Relaxed crystal structures

Ta3Ru2Rh (Pmma), relaxed in r2SCAN:
{"group": "Pmma", "cell": {"a": 13.5, "b": 2.978, "c": 4.708}, "sites": [["Ta", "2e", 0.25, 0, 0.1669], ["Ta", "4i", 0.0853, 0, 0.7447], ["Ru", "4j", 0.0789, 0.5, 0.2459], ["Rh", "2f", 0.25, 0.5, 0.6335]]}

Ta3RhC2 (P63/mmc), relaxed in r2SCAN:
{"group": "P6_3/mmc", "cell": {"a": 3.132, "c": 18.341}, "sites": [["Ta", "2a", 0, 0, 0], ["Ta", "4f", "1/3", "2/3", 0.1368], ["Rh", "2b", 0, 0, 0.25], ["C", "4f", "1/3", "2/3", 0.5723]]}

Ta3C2N (P-3m1), relaxed in r2SCAN:
{"group": "P-3m1", "cell": {"a": 3.14, "c": 7.705}, "sites": [["Ta", "1a", 0, 0, 0], ["Ta", "2d", "1/3", "2/3", 0.6719], ["N", "1b", 0, 0, 0.5], ["C", "2d", "1/3", "2/3", 0.1692]]}

Ta3C2N (R-3m), relaxed in r2SCAN:
{"group": "R-3m", "cell": {"a": 3.064, "c": 24.179}, "sites": [["Ta", "3a", 0, 0, 0], ["Ta", "6c", 0, 0, 0.2249], ["N", "3b", 0, 0, 0.5], ["C", "6c", 0, 0, 0.3874]]}

Ta3C2N (P63/mmc), relaxed in r2SCAN:
{"group": "P6_3/mmc", "cell": {"a": 3.118, "c": 15.783}, "sites": [["Ta", "2a", 0, 0, 0], ["Ta", "4f", "1/3", "2/3", 0.1605], ["N", "2b", 0, 0, 0.25], ["C", "4f", "1/3", "2/3", 0.5823]]}

Ta3C2N (R3m), relaxed in r2SCAN:
{"group": "R3m", "cell": {"a": 3.084, "c": 23.929}, "sites": [["Ta", "3a", 0, 0, 0], ["Ta", "3a", 0, 0, 0.2272], ["Ta", "3a", 0, 0, 0.781], ["C", "3a", 0, 0, 0.502], ["N", "3a", 0, 0, 0.3882], ["C", "3a", 0, 0, 0.6164]]}

Ta3C2N (R-3m), relaxed in PBE:
{"group": "R-3m", "cell": {"a": 3.078, "c": 24.229}, "sites": [["Ta", "3a", 0, 0, 0], ["Ta", "6c", 0, 0, 0.2249], ["N", "3b", 0, 0, 0.5], ["C", "6c", 0, 0, 0.3877]]}

Ta3C2N (P63/mmc), relaxed in PBE:
{"group": "P6_3/mmc", "cell": {"a": 3.072, "c": 16.326}, "sites": [["Ta", "2a", 0, 0, 0], ["Ta", "4f", "1/3", "2/3", 0.161], ["N", "2d", "1/3", "2/3", 0.75], ["C", "4f", "1/3", "2/3", 0.5802]]}

Ta3WC2 (P3m1), relaxed in r2SCAN:
{"group": "P3m1", "cell": {"a": 3.097, "c": 9.703}, "sites": [["C", "1a", 0, 0, 0], ["C", "1a", 0, 0, 0.5092], ["Ta", "1b", "1/3", "2/3", 0.1284], ["Ta", "1c", "2/3", "1/3", 0.3801], ["Ta", "1b", "1/3", "2/3", 0.6379], ["W", "1c", "2/3", "1/3", 0.8799]]}

Ta3C2N (P3m1), relaxed in r2SCAN:
{"group": "P3m1", "cell": {"a": 3.071, "c": 16.131}, "sites": [["Ta", "1a", 0, 0, 0], ["N", "1b", "1/3", "2/3", 0.0851], ["Ta", "1a", 0, 0, 0.1778], ["C", "1b", "1/3", "2/3", 0.2581], ["Ta", "1c", "2/3", "1/3", 0.3395], ["C", "1a", 0, 0, 0.4195], ["Ta", "1b", "1/3", "2/3", 0.5024], ["C", "1c", "2/3", "1/3", 0.5848], ["Ta", "1a", 0, 0, 0.6649], ["C", "1b", "1/3", "2/3", 0.7468], ["Ta", "1c", "2/3", "1/3", 0.8269], ["N", "1b", "1/3", "2/3", 0.9162]]}
